Relaxed crystal structures

FeNi3N (Pm-3m), relaxed in PBE:
{"group": "Pm-3m", "cell": {"a": 3.759}, "sites": [["Ni", "3c", 0, 0.5, 0.5], ["Fe", "1a", 0, 0, 0], ["N", "1b", 0.5, 0.5, 0.5]]}

MnCo3N (P4/mmm), relaxed in r2SCAN:
{"group": "P4/mmm", "cell": {"a": 3.736, "c": 3.845}, "sites": [["Co", "1a", 0, 0, 0], ["Mn", "1c", 0.5, 0.5, 0], ["Co", "2e", 0, 0.5, 0.5], ["N", "1d", 0.5, 0.5, 0.5]]}
